Relaxed surfaces of Nb4InC2 (Cmcm)

Miller indices refer to the conventional cell with roughly a = 3.3 Å, b = 11.0 Å, c = 11.4 Å. A slab's termination, or an adsorbate's site, needn't be the most stable one. Unless it was free, the lattice is the bulk crystal's, which may come from another functional.

A (001) slab (4 C, 2 In and 8 Nb atoms), relaxed in RPBE with the first 7 atoms held:
14
Lattice="3.3492 0 0 1.6746 5.5271 0 0 0 24.5984" pbc="T T F"
In 1.675 3.964 5.57
Nb 1.675 0.649 6.514
Nb 3.349 2.865 7.804
C 1.675 1.523 8.405
Nb 0 0 9.024
C 3.349 4.058 9.697
Nb 1.675 2.744 10.19
In 3.349 1.185 11.884
Nb 3.349 4.467 11.946
Nb 1.675 2.731 13.632
C 3.349 4.044 14.134
Nb 3.349 0.046 14.689
C 1.675 1.389 15.539
Nb 3.349 2.731 15.874

A (001) slab (4 C, 2 In and 8 Nb atoms), relaxed in RPBE with the first 7 atoms held:
14
Lattice="3.3492 0 0 1.6746 5.5271 0 0 0 24.5984" pbc="T T F"
Nb 3.349 2.747 6.231
C 1.675 1.403 6.562
Nb 3.349 0.056 7.407
C 3.349 4.062 7.98
Nb 1.675 2.75 8.469
In 3.349 1.182 10.19
Nb 3.349 4.465 10.19
Nb 1.675 2.693 11.946
C 3.349 4.011 12.417
Nb 1.675 5.493 12.982
C 1.675 1.461 13.708
Nb 3.349 2.803 14.315
Nb 1.675 0.547 15.563
In 1.675 3.875 16.566

A (001) slab with H added as an adsorbate (12 C, 1 H, 6 In and 24 Nb atoms), relaxed in RPBE with the first 21 atoms held:
43
Lattice="5.0237 5.5271 0 -5.0237 5.5271 0 0 0 24.5984" pbc="T T F"
In -1.675 3.964 5.57
In 1.675 3.964 5.57
In 0 9.491 5.57
Nb -3.349 6.176 6.514
Nb 0 6.176 6.514
Nb 3.349 6.176 6.514
Nb 0 2.865 7.804
Nb -1.675 8.392 7.804
Nb 1.675 8.392 7.804
C -3.349 7.05 8.405
C 0 7.05 8.405
C 3.349 7.05 8.405
Nb 0 0 9.024
Nb -1.675 5.527 9.024
Nb 1.675 5.527 9.024
C -3.349 4.058 9.697
C 0 4.058 9.697
C 3.349 4.058 9.697
Nb -1.675 2.744 10.19
Nb 1.675 2.744 10.19
Nb 0 8.271 10.19
In -0.011 1.166 11.87
In -1.663 6.694 11.87
In 1.675 6.707 11.884
Nb -3.349 4.455 11.96
Nb 0.01 4.455 11.958
Nb 3.339 4.455 11.958
Nb -1.677 2.707 13.64
Nb 1.675 2.692 13.591
Nb 0.002 8.234 13.64
C -3.349 4.027 14.147
C 0 4.015 14.128
C 3.349 4.015 14.128
Nb -0.004 0.053 14.685
Nb 1.675 5.512 14.746
Nb -1.671 5.58 14.685
C -3.349 6.888 15.525
C 0.007 6.916 15.543
C 3.343 6.916 15.543
Nb 0.043 2.735 15.874
Nb 1.675 8.243 15.886
Nb -1.718 8.262 15.874
H 1.675 4.06 16.403

A (001) slab with H added as an adsorbate (12 C, 1 H, 6 In and 24 Nb atoms), relaxed in RPBE with the first 21 atoms held:
43
Lattice="5.0237 5.5271 0 -5.0237 5.5271 0 0 0 24.5984" pbc="T T F"
Nb 0 2.747 6.231
Nb -1.675 8.274 6.231
Nb 1.675 8.274 6.231
C -3.349 6.93 6.562
C 0 6.93 6.562
C 3.349 6.93 6.562
Nb 0 0.056 7.407
Nb -1.675 5.584 7.407
Nb 1.675 5.584 7.407
C -3.349 4.062 7.98
C 0 4.062 7.98
C 3.349 4.062 7.98
Nb -1.675 2.75 8.469
Nb 1.675 2.75 8.469
Nb 0 8.277 8.469
In 0 1.182 10.19
Nb -3.349 4.465 10.19
Nb 0 4.465 10.19
Nb 3.349 4.465 10.19
In -1.675 6.709 10.19
In 1.675 6.709 10.19
Nb -1.672 2.696 11.945
Nb 1.672 2.696 11.945
Nb 0 8.215 11.943
C -3.349 4.012 12.416
C 0 4.022 12.407
C 3.349 4.012 12.416
Nb -1.673 5.492 12.994
Nb 1.673 5.492 12.994
Nb 0 11.02 12.963
C -3.351 7 13.708
C 0 6.991 13.709
C 3.351 7 13.708
Nb 0 2.807 14.341
Nb -1.675 8.338 14.314
Nb 1.675 8.338 14.314
Nb -3.382 6.086 15.566
Nb 0 6.088 15.568
Nb 3.382 6.086 15.566
H -0.001 1.566 16.024
In 0 9.368 16.546
In -1.712 3.942 16.57
In 1.712 3.942 16.57

A (001) slab with H added as an adsorbate (12 C, 1 H, 6 In and 24 Nb atoms), relaxed in RPBE with the first 21 atoms held:
43
Lattice="5.0237 5.5271 0 -5.0237 5.5271 0 0 0 24.5984" pbc="T T F"
In -1.675 3.964 5.57
In 1.675 3.964 5.57
In 0 9.491 5.57
Nb -3.349 6.176 6.514
Nb 0 6.176 6.514
Nb 3.349 6.176 6.514
Nb 0 2.865 7.804
Nb -1.675 8.392 7.804
Nb 1.675 8.392 7.804
C -3.349 7.05 8.405
C 0 7.05 8.405
C 3.349 7.05 8.405
Nb 0 0 9.024
Nb -1.675 5.527 9.024
Nb 1.675 5.527 9.024
C -3.349 4.058 9.697
C 0 4.058 9.697
C 3.349 4.058 9.697
Nb -1.675 2.744 10.19
Nb 1.675 2.744 10.19
Nb 0 8.271 10.19
In 0 1.187 11.894
In -1.678 6.706 11.874
In 1.678 6.706 11.874
Nb -3.35 4.458 11.954
Nb 0 4.453 11.962
Nb 3.35 4.458 11.954
Nb -1.683 2.74 13.634
Nb 1.683 2.74 13.634
Nb 0 8.251 13.614
C -3.351 4.043 14.151
C 0 4.02 14.193
C 3.351 4.043 14.151
Nb -1.672 5.595 14.642
Nb 1.672 5.595 14.642
Nb 0 0.022 14.66
C -3.356 6.914 15.526
C 0 6.912 15.505
C 3.356 6.914 15.526
Nb -1.648 8.238 15.876
Nb 1.648 8.238 15.876
Nb 0 2.663 15.964
H 0 3.538 17.6

A (130) slab (16 C, 8 In and 32 Nb atoms), relaxed in RPBE:
56
Lattice="7.469 0 0 0 11.536 0 0 0 23.8049" pbc="T T F"
In 7.191 8.652 6.998
Nb 4.989 6.872 7.788
Nb 4.989 10.432 7.788
Nb 2.465 8.652 7.922
C 2.883 6.442 7.978
C 2.883 10.862 7.978
C 5.905 0.733 8.331
In 1.529 2.884 8.328
C 5.905 5.035 8.331
Nb 0.615 5.81 8.444
Nb 0.615 11.494 8.444
Nb 3.813 1.225 8.794
Nb 6.234 2.884 8.765
Nb 3.813 4.543 8.794
In 5.094 8.652 9.894
Nb 0.441 8.652 10.054
Nb 2.823 6.899 10.163
Nb 2.823 10.405 10.163
C 0.653 6.44 10.471
C 0.653 10.864 10.471
Nb 5.896 5.79 10.685
Nb 5.896 11.514 10.685
C 3.697 0.73 10.921
C 3.697 5.038 10.921
Nb 1.584 1.214 11.246
Nb 4.047 2.884 11.191
Nb 1.584 4.554 11.246
In 6.81 2.884 11.424
In 2.792 8.652 12.381
Nb 0.549 6.982 12.559
Nb 5.555 8.652 12.614
Nb 0.549 10.322 12.559
C 5.906 6.498 12.884
C 5.906 10.806 12.884
Nb 3.706 0.022 13.12
Nb 3.706 5.746 13.12
C 1.48 0.672 13.334
C 1.48 5.096 13.334
Nb 6.779 1.131 13.641
Nb 6.779 4.637 13.641
Nb 1.692 2.884 13.751
In 4.508 2.884 13.911
Nb 5.789 6.993 15.011
Nb 3.368 8.652 15.04
Nb 5.789 10.311 15.011
Nb 1.518 0.042 15.361
Nb 1.518 5.726 15.361
C 3.697 6.501 15.474
In 0.604 8.652 15.477
C 3.697 10.803 15.474
C 6.719 0.674 15.827
C 6.719 5.094 15.827
Nb 7.137 2.884 15.882
Nb 4.613 1.104 16.017
Nb 4.613 4.664 16.017
In 2.411 2.884 16.807

A (130) slab with H added as an adsorbate (16 C, 1 H, 8 In and 32 Nb atoms), relaxed in RPBE with the first 28 atoms held:
57
Lattice="7.469 0 0 0 11.536 0 0 0 23.8049" pbc="T T F"
In 7.191 8.652 5.748
Nb 4.989 6.872 6.538
Nb 4.989 10.432 6.538
C 2.883 6.442 6.728
Nb 2.465 8.652 6.672
C 2.883 10.862 6.728
C 5.905 0.733 7.081
In 1.529 2.884 7.078
C 5.905 5.035 7.081
Nb 0.615 5.81 7.194
Nb 0.615 11.494 7.194
Nb 3.813 1.225 7.544
Nb 6.234 2.884 7.515
Nb 3.813 4.543 7.544
In 5.094 8.652 8.644
Nb 0.441 8.652 8.804
Nb 2.823 6.899 8.913
Nb 2.823 10.405 8.913
C 0.653 6.44 9.221
C 0.653 10.864 9.221
Nb 5.896 5.79 9.435
Nb 5.896 11.514 9.435
C 3.697 0.73 9.671
C 3.697 5.038 9.671
Nb 4.047 2.884 9.941
Nb 1.584 1.214 9.996
Nb 1.584 4.554 9.996
In 6.81 2.884 10.174
In 2.79 8.652 11.138
Nb 0.545 6.974 11.312
Nb 0.545 10.33 11.312
Nb 5.557 8.652 11.375
C 5.905 6.482 11.644
C 5.905 10.822 11.644
Nb 3.706 0.034 11.874
Nb 3.706 5.734 11.875
C 1.478 0.671 12.087
C 1.478 5.097 12.087
Nb 6.792 1.153 12.407
Nb 1.734 2.884 12.434
Nb 6.792 4.615 12.407
In 4.522 2.884 12.634
Nb 5.772 6.97 13.777
Nb 3.36 8.652 13.801
Nb 5.772 10.334 13.776
Nb 1.522 0.088 14.129
Nb 1.521 5.68 14.129
C 3.683 6.493 14.224
In 0.588 8.652 14.182
C 3.683 10.81 14.224
C 6.711 0.663 14.565
C 6.712 5.104 14.566
Nb 4.593 1.151 14.78
Nb 7.016 2.884 14.75
Nb 4.594 4.616 14.781
In 2.299 2.884 15.453
H 5.324 2.88 15.781

A (130) slab with H added as an adsorbate (16 C, 1 H, 8 In and 32 Nb atoms), relaxed in RPBE with the first 28 atoms held:
57
Lattice="7.469 0 0 0 11.536 0 0 0 23.8049" pbc="T T F"
In 7.191 8.652 5.748
Nb 4.989 6.872 6.538
Nb 4.989 10.432 6.538
C 2.883 6.442 6.728
Nb 2.465 8.652 6.672
C 2.883 10.862 6.728
C 5.905 0.733 7.081
In 1.529 2.884 7.078
C 5.905 5.035 7.081
Nb 0.615 5.81 7.194
Nb 0.615 11.494 7.194
Nb 3.813 1.225 7.544
Nb 6.234 2.884 7.515
Nb 3.813 4.543 7.544
In 5.094 8.652 8.644
Nb 0.441 8.652 8.804
Nb 2.823 6.899 8.913
Nb 2.823 10.405 8.913
C 0.653 6.44 9.221
C 0.653 10.864 9.221
Nb 5.896 5.79 9.435
Nb 5.896 11.514 9.435
C 3.697 0.73 9.671
C 3.697 5.038 9.671
Nb 4.047 2.884 9.941
Nb 1.584 1.214 9.996
Nb 1.584 4.554 9.996
In 6.81 2.884 10.174
In 2.791 8.652 11.154
Nb 0.539 6.978 11.309
Nb 0.539 10.326 11.309
Nb 5.55 8.652 11.367
C 5.905 6.5 11.653
C 5.905 10.804 11.653
Nb 3.71 0.029 11.868
Nb 3.71 5.739 11.868
C 1.483 0.671 12.081
C 1.483 5.097 12.081
Nb 6.79 1.142 12.388
Nb 6.79 4.627 12.388
Nb 1.701 2.884 12.496
In 4.512 2.884 12.653
Nb 5.775 6.986 13.786
Nb 3.404 8.652 13.829
Nb 5.776 10.318 13.786
Nb 1.528 0.039 14.102
Nb 1.527 5.73 14.101
In 0.633 8.652 14.124
C 3.67 6.452 14.204
C 3.671 10.852 14.204
C 6.708 0.684 14.567
Nb 7.152 2.885 14.63
C 6.707 5.085 14.567
H 5.185 8.652 14.737
Nb 4.616 1.128 14.773
Nb 4.616 4.641 14.773
In 2.408 2.884 15.573
